Computed properties of Zn4SbP3I4 (Cm)

This crystal was derived from ZnSbI (P21/m; itself a constructed crystal) by replacing 75% of the Sb by P in an ordered pattern.

rev-vdW-DF2: plane-wave DFT (VASP), gave the structure
HSE06+D3(BJ): hybrid DFT (VASP), at the rev-vdW-DF2 geometry
r2SCAN+D3(BJ): meta-GGA DFT (VASP), at the rev-vdW-DF2 geometry

Computing times, on virtual CPUs of a shared Intel Xeon server
Method | k-points | One run
rev-vdW-DF2 (VASP) | 4×4×3 | 2.9 min on 4 CPUs
r2SCAN+D3(BJ) (VASP) | 4×4×3 | 8.1 min on 2 CPUs
PBE0 (VASP) | 3×3×2 | 6.1 min on 16 CPUs
HSE06+D3(BJ) (VASP) | 3×3×2 | 5.4 min on 16 CPUs
One run is the wall time to compute the 12-atom cell from scratch, at fixed geometry with those k-points, plus any analysis of its bands, orbitals and charges, which differs between methods.

Spin-orbit coupling is left out of the properties listed below, though the crystal holds I and Sb. The formation energy's elemental references include the I2 molecule and orthorhombic P. Optical values are for the mean permittivity over polarisations, from direct transitions, broadened by 0.1 eV or more, and lack excitons, local fields and phonons. They have a k-mesh of their own (6×6×4), which can leave them a few per cent off. In tests on transparent crystals, the index at 589 nm was typically 11% too high in PBEsol and 6% too high in r2SCAN.

The crystal is monoclinic (Cm). Its primitive cell in extended XYZ format, in Å:
12
Lattice="-4.2422 3.9085 0.0014 -4.2422 -3.9085 0.0014 2.1332 0 10.4541" pbc="T T T"
Zn -4.039 -0.977 1.972
Zn -4.449 2.931 1.968
Zn -2.108 -2.933 8.54
Zn -2.108 0.979 8.54
P -2.123 -0.977 0.61
P 0.012 0.822 9.658
P -4.23 1.132 9.659
Sb -6.365 -0.977 0.794
I -2.202 -0.977 6.765
I -2.022 2.931 6.767
I -4.236 -2.935 3.735
I -4.236 0.981 3.735

Property | Method and value
Band gap (eV) | rev-vdW-DF2 gives 0.00, HSE06+D3(BJ) gives 0.50, r2SCAN+D3(BJ) gives 0.00
Formation energy (eV/atom) | rev-vdW-DF2 gives −0.462
Volume per atom (Å³) | rev-vdW-DF2 gives 28.89
Reflectance at 589 nm (%) | rev-vdW-DF2 gives 27.1, r2SCAN+D3(BJ) gives 22.7

It has no band gap in rev-vdW-DF2. LDA in the program GPAW disagrees on the volume per atom, giving 26.85 Å³.

Its rev-vdW-DF2 energy of mixing from ZnSbI and ZnPI in the Cmcm structure is −3 meV/atom.